Relaxed surfaces of PmAl3 (R-3m)

Miller indices refer to the conventional cell with roughly a = 6.3 Å, c = 21.1 Å. A slab's termination, or an adsorbate's site, needn't be the most stable one. Unless it was free, the lattice is the bulk crystal's, which may come from another functional.

A (0001) slab (18 Al and 6 Pm atoms), relaxed in r2SCAN with the first 8 atoms held:
24
Lattice="6.3683 0 0 -3.1841 5.5151 0 0 0 27.1862" pbc="T T F"
Pm 0 0 12.27
Al 3.184 0.289 12.442
Al 1.842 2.613 12.442
Al 4.526 2.613 12.442
Al 1.592 0.919 14.744
Al 4.776 0.919 14.744
Pm 0 3.677 14.744
Al 3.184 3.677 14.744
Al 3.184 0.229 7.802
Al 1.79 2.643 7.802
Al 4.578 2.643 7.802
Pm 0 0 7.897
Al 1.84 1.063 10.084
Al 4.528 1.063 10.084
Al 3.184 3.39 10.084
Pm 0 3.677 10.14
Al 0 1.56 17.07
Al -1.833 4.735 17.07
Al 1.833 4.735 17.07
Pm 3.184 1.838 17.218
Pm 0 3.677 19.312
Al 1.362 0.786 19.429
Al 5.007 0.786 19.429
Al 3.184 3.943 19.429

A (0001) slab (18 Al and 6 Pm atoms), relaxed in r2SCAN:
24
Lattice="6.3683 0 0 -3.1841 5.5151 0 0 0 27.4307" pbc="T T F"
Pm 0 0 7.688
Al 3.184 0.24 7.891
Al 1.8 2.638 7.891
Al 4.568 2.638 7.891
Al 1.607 0.928 10.185
Al 4.761 0.928 10.185
Al 3.184 3.66 10.185
Pm 0 3.677 10.257
Al 0 1.546 12.503
Al -1.845 4.742 12.503
Al 1.845 4.742 12.503
Pm 3.184 1.838 12.716
Pm 0 3.677 14.715
Al 1.339 0.773 14.928
Al 5.029 0.773 14.928
Al 3.184 3.969 14.928
Pm 3.184 1.838 17.174
Al 0 1.856 17.246
Al -1.577 4.587 17.246
Al 1.577 4.587 17.246
Al -1.384 2.878 19.539
Al 1.384 2.878 19.539
Al 0 5.275 19.539
Pm 0 0 19.742

A (01-12) slab (27 Al and 9 Pm atoms), relaxed in r2SCAN with the first 12 atoms held:
36
Lattice="6.3683 0 0 0 7.9102 0 0 0 28.3274" pbc="T T F"
Al 1.342 2.815 12.623
Al 5.027 2.815 12.623
Al 0 5.347 12.751
Pm 3.184 5.347 12.751
Al 1.342 7.879 12.879
Al 5.027 7.879 12.879
Al 0 1.735 14.681
Pm 3.184 1.448 14.857
Al 1.592 4.065 15.193
Al 4.776 4.065 15.193
Pm 0 6.682 15.528
Al 3.184 6.395 15.704
Al 1.776 5.427 7.721
Al 4.592 5.427 7.721
Al 1.872 2.605 7.847
Al 4.496 2.605 7.847
Pm 0 0.059 7.939
Al 3.184 7.721 7.942
Al 3.184 4.327 9.727
Pm 0 3.986 9.939
Al 1.598 6.629 10.311
Al 4.77 6.629 10.311
Pm 3.184 1.347 10.649
Al 0 1.045 10.829
Al 1.826 0.252 17.506
Al 4.543 0.252 17.506
Pm 0 2.8 17.536
Al 3.184 2.8 17.65
Al 1.825 5.352 17.81
Al 4.543 5.352 17.81
Al 3.184 7.157 19.689
Pm 0 6.808 19.802
Al 1.785 1.581 19.877
Al 4.583 1.581 19.877
Pm 3.184 4.206 20.44
Al 0 3.509 20.635

A (10-11) slab (36 Al and 12 Pm atoms), relaxed in r2SCAN:
48
Lattice="6.3683 0 0 0 14.482 0 0 0 26.1488" pbc="T T F"
Pm 0 14.439 7.832
Al 3.184 14.276 8.251
Pm 3.184 2.813 8.824
Pm 0 9.904 8.926
Al 0 2.884 8.983
Al 3.184 9.882 9.107
Al 1.433 5.315 9.335
Al 4.935 5.315 9.335
Al 1.769 12.332 9.298
Al 4.599 12.332 9.298
Al 1.514 0.712 10.41
Al 4.854 0.712 10.41
Al 1.795 7.945 10.524
Al 4.574 7.945 10.524
Al 1.341 3.374 11.344
Al 5.027 3.374 11.344
Al 1.84 10.58 11.434
Al 4.528 10.58 11.434
Al 0 5.958 11.495
Al 3.184 13.132 11.491
Pm 0 12.997 11.975
Pm 3.184 5.742 12.069
Pm 3.184 1.393 13.024
Al 0 1.417 13.06
Pm 0 8.648 13.124
Al 3.184 8.625 13.089
Pm 0 4.299 14.079
Pm 3.184 11.526 14.174
Al 3.184 4.084 14.654
Al 0 11.392 14.658
Al 1.344 13.943 14.715
Al 5.024 13.943 14.715
Al 1.843 6.667 14.804
Al 4.525 6.667 14.804
Al 1.39 2.096 15.624
Al 4.979 2.096 15.624
Al 1.67 9.33 15.739
Al 4.698 9.33 15.739
Al 1.751 4.727 16.813
Al 4.617 4.727 16.813
Al 1.415 12.191 16.851
Al 4.953 12.191 16.851
Al 0 0.159 17.041
Pm 3.184 0.138 17.222
Al 3.184 7.157 17.166
Pm 0 7.229 17.324
Al 0 10.247 17.897
Pm 3.184 10.085 18.317

A (02-21) slab (36 Al and 12 Pm atoms), relaxed in r2SCAN:
48
Lattice="6.3683 0 0 -3.1841 14.1276 0 0 0 25.1927" pbc="T T F"
Al 1.851 2.282 7.912
Al 4.513 2.283 7.906
Pm 3.184 9.571 7.935
Al 0.001 9.459 8.049
Pm 3.183 14.073 8.527
Al 3.182 4.656 8.551
Al -1.378 7.099 8.629
Al 1.379 7.098 8.627
Al -0.002 14.065 8.69
Pm -0.001 4.435 9.097
Al -1.353 11.683 9.165
Al 1.351 11.682 9.164
Al -1.347 9.126 10.461
Al 1.347 9.125 10.46
Pm 3.185 2.237 10.816
Al 0.001 1.99 10.871
Al 0 6.724 11.207
Pm 3.185 6.661 11.195
Al -1.595 13.756 11.226
Al 1.595 13.755 11.226
Al 0 11.413 11.512
Pm 3.184 11.177 11.825
Al 1.313 4.308 11.972
Al 5.055 4.308 11.972
Al 1.314 1.679 13.221
Al 5.055 1.68 13.221
Pm 0 8.938 13.368
Al 3.185 8.702 13.681
Al 1.589 6.36 13.966
Al 4.779 6.359 13.967
Al 3.184 13.391 13.986
Pm 0 13.454 13.997
Al -0.001 3.997 14.322
Pm 3.184 3.75 14.377
Al -1.837 10.989 14.732
Al 1.837 10.99 14.732
Al -1.832 8.432 16.028
Al 1.833 8.433 16.028
Pm 0.001 1.552 16.095
Al 3.186 6.05 16.502
Al 3.186 1.332 16.642
Al -1.807 13.016 16.563
Al 1.805 13.017 16.565
Pm 0.001 6.042 16.665
Al 3.183 10.656 17.144
Al 1.855 3.704 17.287
Al 4.517 3.705 17.28
Pm 0 10.544 17.258
